Relaxed structures: P42/mnm MgH2(100) on R-3 ZnSnF6(11-20)

3 cells of MgH2(100) on 1 of ZnSnF6(11-20), with [011] along [1-10-1]; the film is strained by +4.4% and −3.4% in the plane and −0.8% along its normal. The learned potential PET-MAD placed the film on the substrate, for up to three pairs of terminations. DFT then relaxed up to 6 Å on each side of the interface, with the rest of the substrate held and the rest of the film rigid, and the same atoms of each slab alone.

The interface (48 F, 54 H, 27 Mg, 8 Sn and 8 Zn atoms), relaxed in r2SCAN+rVV10:
145
Lattice="5.4848 0 0 0.9266 7.3637 0 0 0 53.76" pbc="T T F"
F 2.641 7.104 6.643
F 5.364 6.766 7.527
F 2.973 1.997 7.706
Sn 3.685 7.358 8.204
Zn 3.315 3.557 8.679
F 3.314 5.417 8.854
F 1.17 0.506 9.307
F 5.126 3.164 9.287
F 3.753 0.467 9.906
F 2.205 3.103 10.219
F 0.733 5.457 10.219
Zn 5.472 0.005 10.828
Sn 0.487 3.679 11.017
F 5.67 1.848 11.661
F 4.224 4.214 11.77
F 2.6 6.84 11.858
F 5.327 6.837 12.499
F 1.456 4.231 12.633
F 2.968 1.823 12.703
Sn 2.742 0 13.442
Zn 3.206 3.682 13.442
F 3.444 5.541 14.181
F 1.05 0.547 14.312
F 4.93 3.14 14.333
F 3.761 0.542 15.051
F 2.155 3.135 15.072
F 6.173 5.504 15.203
Zn 0 0 15.942
Sn 0.463 3.682 15.942
F 0.238 1.859 16.681
F 4.256 4.229 16.812
F 2.651 6.822 16.833
F 1.481 4.223 17.551
F 5.361 6.817 17.572
F 2.968 1.823 17.703
Sn 2.742 0 18.442
Zn 3.206 3.682 18.442
F 3.444 5.541 19.181
F 1.05 0.547 19.312
F 4.93 3.14 19.333
F 3.761 0.542 20.051
F 2.155 3.135 20.072
F 6.173 5.504 20.203
Zn 0 0 20.942
Sn 0.463 3.682 20.942
F 0.235 1.867 21.673
F 4.262 4.224 21.817
F 2.64 6.864 21.899
F 5.334 6.813 22.538
F 1.451 4.223 22.561
F 2.971 1.835 22.74
Zn 3.169 3.701 23.421
Sn 2.776 0.016 23.496
F 3.427 5.537 24.186
F 1.1 0.599 24.366
F 4.838 3.083 24.366
F 3.9 0.493 25.034
F 6.115 5.474 25.039
F 2.108 3.17 25.1
Sn 5.884 3.734 25.88
Zn 1.128 7.207 26.038
F 5.685 2.008 26.831
H 2.505 6.822 26.821
F 4.314 4.376 26.884
H 5.548 6.992 27.43
F 1.477 4.429 27.473
H 3.02 2.053 27.64
Mg 4.491 1.288 28.392
Mg 3.145 3.708 28.386
Mg 1.609 6.251 28.483
H 3.133 5.433 29.234
H 0.621 0.594 29.267
H 4.687 3.006 29.306
H 5.85 5.472 29.74
H 3.385 0.511 29.763
H 1.914 3.053 29.801
Mg 1.871 1.318 30.601
Mg 5.841 3.75 30.647
Mg 4.314 6.203 30.646
H 0.36 2.05 31.537
H 4.309 4.512 31.521
H 2.763 6.956 31.487
H 3.089 2.046 31.966
H 1.563 4.517 31.974
H 5.526 6.961 31.971
Mg 4.612 1.302 32.854
Mg 3.085 3.75 32.854
Mg 1.571 6.213 32.859
H 0.652 0.549 33.737
H 4.617 3.003 33.737
H 3.098 5.458 33.737
H 3.398 0.551 34.203
H 1.879 3.005 34.203
H 5.844 5.46 34.203
Mg 1.864 1.302 35.077
Mg 5.83 3.757 35.077
Mg 4.311 6.211 35.077
H 0.334 2.053 35.95
H 4.299 4.508 35.95
H 2.78 6.962 35.95
H 3.08 2.055 36.414
H 1.56 4.51 36.414
H 5.526 6.964 36.414
Mg 4.609 1.301 37.292
Mg 3.089 3.756 37.292
Mg 1.57 6.21 37.292
H 0.652 0.549 38.17
H 4.617 3.003 38.17
H 3.098 5.458 38.17
H 3.398 0.551 38.636
H 1.879 3.005 38.636
H 5.844 5.46 38.636
Mg 1.864 1.302 39.51
Mg 5.83 3.757 39.51
Mg 4.311 6.211 39.51
H 0.334 2.053 40.383
H 4.299 4.508 40.383
H 2.78 6.962 40.383
H 3.08 2.055 40.847
H 1.56 4.51 40.847
H 5.526 6.964 40.847
Mg 4.609 1.301 41.725
Mg 3.089 3.756 41.725
Mg 1.57 6.21 41.725
H 0.65 0.548 42.594
H 4.616 3.003 42.594
H 3.096 5.457 42.594
H 3.386 0.545 43.036
H 1.866 3 43.036
H 5.832 5.454 43.036
Mg 1.871 1.305 43.927
Mg 5.837 3.759 43.927
Mg 4.317 6.214 43.927
H 0.305 2.032 44.771
H 4.271 4.487 44.771
H 2.752 6.941 44.771
H 2.993 1.996 45.33
H 1.474 4.451 45.33
H 5.439 6.906 45.33
Mg 4.696 1.354 46.158
Mg 3.177 3.808 46.158
Mg 1.658 6.263 46.158
H 0.436 0.415 47.156
H 4.401 2.87 47.156
H 2.882 5.324 47.156

The strained slab of P42/mnm MgH2(100) alone (54 H and 27 Mg atoms), relaxed in r2SCAN+rVV10:
81
Lattice="5.4848 0 0 0.9266 7.3637 0 0 0 33.6" pbc="T T F"
H 3.275 2.185 6.947
H 1.769 4.646 6.942
H 5.741 7.107 6.937
Mg 4.507 1.249 7.94
Mg 2.987 3.703 7.942
Mg 1.473 6.162 7.941
H 0.722 0.602 8.781
H 4.692 3.058 8.769
H 3.169 5.512 8.778
H 3.413 0.566 9.329
H 1.896 3.023 9.332
H 5.859 5.476 9.325
Mg 1.85 1.297 10.178
Mg 5.815 3.752 10.173
Mg 4.295 6.205 10.177
H 0.341 2.063 11.07
H 4.308 4.514 11.073
H 2.788 6.971 11.072
H 3.076 2.053 11.503
H 1.555 4.511 11.502
H 5.519 6.962 11.498
Mg 4.598 1.302 12.375
Mg 3.077 3.756 12.376
Mg 1.558 6.211 12.376
H 0.643 0.552 13.245
H 4.609 3.007 13.245
H 3.089 5.461 13.245
H 3.389 0.554 13.71
H 1.87 3.009 13.71
H 5.836 5.463 13.71
Mg 1.856 1.306 14.585
Mg 5.821 3.76 14.585
Mg 4.302 6.215 14.585
H 0.325 2.057 15.457
H 4.29 4.511 15.457
H 2.771 6.966 15.457
H 3.071 2.059 15.921
H 1.552 4.513 15.921
H 5.517 6.968 15.921
Mg 4.6 1.304 16.799
Mg 3.08 3.759 16.799
Mg 1.561 6.214 16.799
H 0.643 0.552 17.678
H 4.609 3.007 17.678
H 3.089 5.461 17.678
H 3.389 0.554 18.143
H 1.87 3.009 18.143
H 5.836 5.463 18.143
Mg 1.856 1.306 19.018
Mg 5.821 3.76 19.018
Mg 4.302 6.215 19.018
H 0.325 2.057 19.89
H 4.29 4.511 19.89
H 2.771 6.966 19.89
H 3.071 2.059 20.355
H 1.552 4.513 20.355
H 5.517 6.968 20.355
Mg 4.6 1.304 21.232
Mg 3.08 3.759 21.232
Mg 1.561 6.214 21.232
H 0.642 0.552 22.101
H 4.607 3.007 22.101
H 3.088 5.461 22.101
H 3.377 0.549 22.543
H 1.858 3.003 22.543
H 5.823 5.458 22.543
Mg 1.862 1.308 23.434
Mg 5.828 3.763 23.434
Mg 4.309 6.218 23.434
H 0.297 2.035 24.278
H 4.262 4.49 24.278
H 2.743 6.945 24.278
H 2.984 2 24.837
H 1.465 4.455 24.837
H 5.43 6.909 24.837
Mg 4.688 1.357 25.665
Mg 3.168 3.812 25.665
Mg 1.649 6.266 25.665
H 0.427 0.419 26.663
H 4.392 2.873 26.663
H 2.873 5.328 26.663
